Relaxed point defects in Y3Co2Al9 (Immm)

Each is one defect in a periodic cell, named by the atoms that it adds and removes. Nearby atoms may have rearranged, and its site needn't be the most stable one. Unless it was free, the lattice is the bulk crystal's, which may come from another functional.

One Y vacancy (Al54Co12Y17), relaxed in r2SCAN:
83
Lattice="-6.3735 -4.8253 -6.0746 0 -9.6506 -12.1492 0 -28.9562 -12.1457" pbc="T T T"
Al -4.227 -35.849 -25.788
Co -2.162 -35.392 -24.27
Al -4.266 -33.79 -24.232
Al 0 -35.841 -22.762
Al -2.083 -37.281 -22.678
Al -4.237 -35.872 -22.693
Al -4.261 -31.682 -22.741
Y -2.158 -33.754 -21.831
Y -4.249 -28.934 -20.611
Al 0 -35.125 -20.059
Al -4.245 -25.489 -20.05
Al -4.246 -22.781 -20.059
Al 0 -32.378 -20.04
Al -4.291 -32.444 -19.814
Al -2.147 -31.024 -19.714
Al -2.127 -26.871 -19.683
Co 0 -30.688 -18.179
Co -4.212 -30.567 -18.195
Al -2.107 -28.964 -18.157
Co -4.253 -27.21 -18.204
Co 0 -27.218 -18.188
Y -2.129 -24.129 -18.221
Co -4.253 -21.047 -18.239
Al -2.127 -21.386 -16.76
Al -2.113 -26.856 -16.667
Al -4.29 -32.456 -16.603
Al -2.137 -31.047 -16.619
Al -4.291 -15.813 -16.628
Al -4.246 -25.476 -16.384
Al 0 -25.45 -16.395
Al -4.246 -22.768 -16.393
Al 0 -22.756 -16.413
Y -4.216 -28.929 -15.756
Y -4.249 -19.323 -15.831
Y 0 -19.315 -15.841
Y 0 -28.944 -15.716
Y -2.158 -14.503 -14.612
Y -2.124 -24.108 -14.537
Al -2.128 -20.664 -13.976
Al -2.128 -17.956 -13.984
Al -2.083 -10.976 -13.765
Al -2.082 -27.618 -13.74
Al -4.261 -16.575 -13.701
Al 0 -16.579 -13.673
Al -4.237 -12.385 -13.75
Al 0 -26.186 -13.638
Al -4.247 -22.045 -13.608
Al 0 -22.026 -13.634
Co -2.12 -16.222 -12.165
Al -4.266 -14.467 -12.211
Al 0 -14.493 -12.176
Co -2.161 -12.864 -12.173
Al 0 -24.113 -12.118
Co -2.121 -22.385 -12.129
Y -4.245 -19.303 -12.147
Y 0 -19.303 -12.147
Y -4.349 -9.651 -12.148
Al -4.247 -16.561 -10.685
Al 0 -16.581 -10.659
Al -4.227 -12.408 -10.654
Al 0 -12.42 -10.656
Al 0 -22.028 -10.621
Al -2.082 -10.988 -10.553
Al -2.128 -20.651 -10.309
Al -2.128 -17.942 -10.318
Y -2.124 -14.498 -9.757
Y 0 -9.663 -8.577
Y 0 -19.292 -8.452
Y -4.216 -9.678 -8.538
Al 0 -15.85 -7.881
Al 0 -13.157 -7.899
Al -2.137 -7.56 -7.675
Al -4.29 -6.15 -7.691
Al -2.113 -11.75 -7.626
Co 0 -11.389 -6.105
Al -2.108 -9.642 -6.136
Co -4.212 -8.039 -6.098
Co 0 -7.919 -6.114
Y -2.025 -4.825 -6.074
Al -2.147 -7.583 -4.58
Al 0 -6.228 -4.253
Al 0 -3.481 -4.235
Al 0 -2.766 -1.532

One Co vacancy (Al54Co11Y18, net moment 0.6 μB), relaxed in r2SCAN:
83
Lattice="-6.3735 -4.8253 -6.0746 0 -9.6506 -12.1492 0 -28.9562 -12.1457" pbc="T T T"
Al -2.085 -39.922 -26.122
Al -4.259 -35.874 -25.818
Y -4.191 -38.576 -24.289
Y 0 -38.589 -24.28
Co -2.135 -35.529 -24.289
Al -4.245 -33.789 -24.299
Al -4.256 -35.87 -22.768
Al 0 -35.856 -22.777
Al -4.245 -31.691 -22.798
Y -2.119 -33.778 -21.891
Y -4.248 -28.968 -20.626
Al -4.255 -32.409 -20.055
Al -4.26 -25.48 -20.057
Al -4.288 -35.097 -20.048
Al 0 -32.456 -20.021
Al -4.242 -22.793 -20.023
Al -2.114 -31.049 -19.743
Al -2.131 -26.868 -19.738
Y -2.182 -33.75 -18.214
Co -4.239 -30.704 -18.214
Co 0 -30.712 -18.224
Al -2.128 -28.964 -18.224
Co -4.248 -27.22 -18.231
Co 0 -27.216 -18.228
Y -2.123 -24.128 -18.225
Co -4.256 -21.061 -18.223
Al -2.117 -31.044 -16.694
Al -2.128 -26.866 -16.724
Al -2.12 -21.394 -16.73
Al -2.204 -17.188 -16.658
Al -4.251 -25.482 -16.418
Al 0 -25.483 -16.413
Al -4.244 -22.787 -16.411
Al 0 -22.785 -16.4
Al -4.302 -15.79 -16.357
Y 0 -19.281 -15.895
Y -4.254 -28.953 -15.816
Y 0 -28.933 -15.833
Y -4.267 -19.319 -15.804
Y -2.126 -24.143 -14.552
Y -2.1 -14.477 -14.564
Al -2.119 -27.583 -13.981
Al -2.113 -20.655 -13.982
Al -2.132 -17.967 -13.948
Al 0 -26.21 -13.651
Al -4.243 -22.043 -13.664
Al 0 -22.048 -13.666
Al 0 -16.573 -13.678
Al -4.175 -12.356 -13.683
Al -4.252 -16.56 -13.642
Co -2.126 -22.395 -12.156
Y -4.25 -19.302 -12.15
Y 0 -19.3 -12.161
Al 0 -24.124 -12.145
Co -2.117 -16.236 -12.149
Al -4.062 -14.474 -12.143
Al 0 -14.49 -12.15
Co -2.104 -12.687 -12.14
Al -4.253 -16.569 -10.655
Al 0 -22.04 -10.635
Al 0 -16.579 -10.637
Al -4.17 -12.362 -10.584
Al 0 -12.401 -10.643
Al -2.123 -20.657 -10.343
Al -2.129 -17.961 -10.336
Al -2.072 -10.965 -10.282
Al -2.119 -8.286 -10.321
Y -2.107 -14.494 -9.729
Y 0 -19.307 -8.478
Y -4.273 -9.652 -8.489
Y 0 -9.599 -8.366
Al 0 -15.837 -7.88
Al 0 -13.124 -7.895
Al 0 -6.214 -7.816
Al -2.122 -11.734 -7.567
Al -2.198 -7.531 -7.609
Co 0 -11.446 -6.066
Al -2.311 -9.649 -6.068
Co -4.27 -7.862 -6.065
Al 0 -6.224 -4.333
Al 0 -3.492 -4.273
Al -4.255 -3.461 -4.247
Al 0 -2.733 -1.493

One Al vacancy (Al53Co12Y18, net moment 0.9 μB), relaxed in r2SCAN:
83
Lattice="-6.3735 -4.8253 -6.0746 0 -9.6506 -12.1492 0 -28.9562 -12.1457" pbc="T T T"
Al -6.302 -40.019 -26.145
Al -2.196 -40.019 -26.145
Al -6.367 -37.286 -26.107
Al -4.249 -35.877 -25.806
Co -6.367 -35.537 -24.297
Co -2.131 -35.537 -24.297
Al -4.249 -33.78 -24.296
Co -6.367 -32.024 -24.295
Al -4.249 -35.88 -22.793
Al -0.007 -35.887 -22.8
Al -4.249 -31.684 -22.785
Al -6.367 -30.275 -22.484
Al -6.302 -27.542 -22.447
Y -2.119 -33.785 -21.894
Y -4.249 -28.969 -20.594
Al -4.249 -25.48 -20.104
Al -4.249 -22.773 -20.125
Al -4.249 -35.123 -20.036
Al -4.249 -32.438 -20.026
Al -2.115 -31.057 -19.725
Al -2.118 -26.848 -19.717
Al -6.37 -21.413 -19.714
Co -4.249 -30.725 -18.208
Al -2.11 -28.955 -18.221
Co -4.249 -27.185 -18.234
Y -2.114 -24.108 -18.235
Co -4.249 -21.069 -18.233
Al -2.118 -31.062 -16.725
Al -2.115 -26.853 -16.717
Al -2.125 -21.415 -16.72
Al -6.37 -17.192 -16.732
Al -4.249 -25.472 -16.416
Al -4.249 -22.787 -16.406
Al -4.249 -15.832 -16.321
Y -0.005 -28.959 -15.82
Y -4.249 -28.941 -15.848
Y -4.249 -19.321 -15.849
Y -0.063 -19.298 -15.821
Y -2.061 -14.481 -14.55
Y -2.119 -24.125 -14.548
Al -2.131 -27.635 -13.958
Al -6.361 -20.628 -13.955
Al -2.137 -20.628 -13.955
Al -6.292 -17.879 -13.999
Al -2.206 -17.879 -13.999
Al -0.009 -26.231 -13.651
Al -4.249 -22.03 -13.649
Al -0.007 -22.023 -13.643
Al -4.249 -12.645 -13.474
Al -4.249 -16.293 -13.448
Y -0.01 -19.282 -12.161
Co -2.043 -12.675 -12.151
Y -4.249 -9.7 -12.155
Al -0.014 -24.13 -12.147
Co -2.131 -22.373 -12.146
Y -4.249 -19.254 -12.142
Co -2.043 -16.279 -12.146
Al -0.025 -14.477 -12.148
Y -0.01 -9.672 -12.136
Al -4.249 -16.309 -10.822
Al -4.249 -12.661 -10.848
Al -0.009 -22.028 -10.642
Al 0 -16.59 -10.645
Al -2.131 -20.625 -10.335
Al -2.196 -17.891 -10.297
Al -6.292 -11.075 -10.297
Al -2.206 -11.075 -10.297
Al -6.361 -8.326 -10.341
Al -2.137 -8.326 -10.341
Y -2.061 -14.473 -9.747
Y -0.005 -19.3 -8.473
Y -0.063 -9.656 -8.475
Y -4.249 -9.633 -8.448
Al -2.128 -11.762 -7.565
Al -2.125 -7.539 -7.577
Co -0.082 -11.453 -6.071
Al -2.099 -9.652 -6.074
Co -4.249 -7.885 -6.063
Co -0.082 -7.85 -6.076
Y -2.114 -4.846 -6.061
Al -2.128 -7.541 -4.583
Al -4.249 -3.474 -4.192
Al 0 -2.713 -1.502
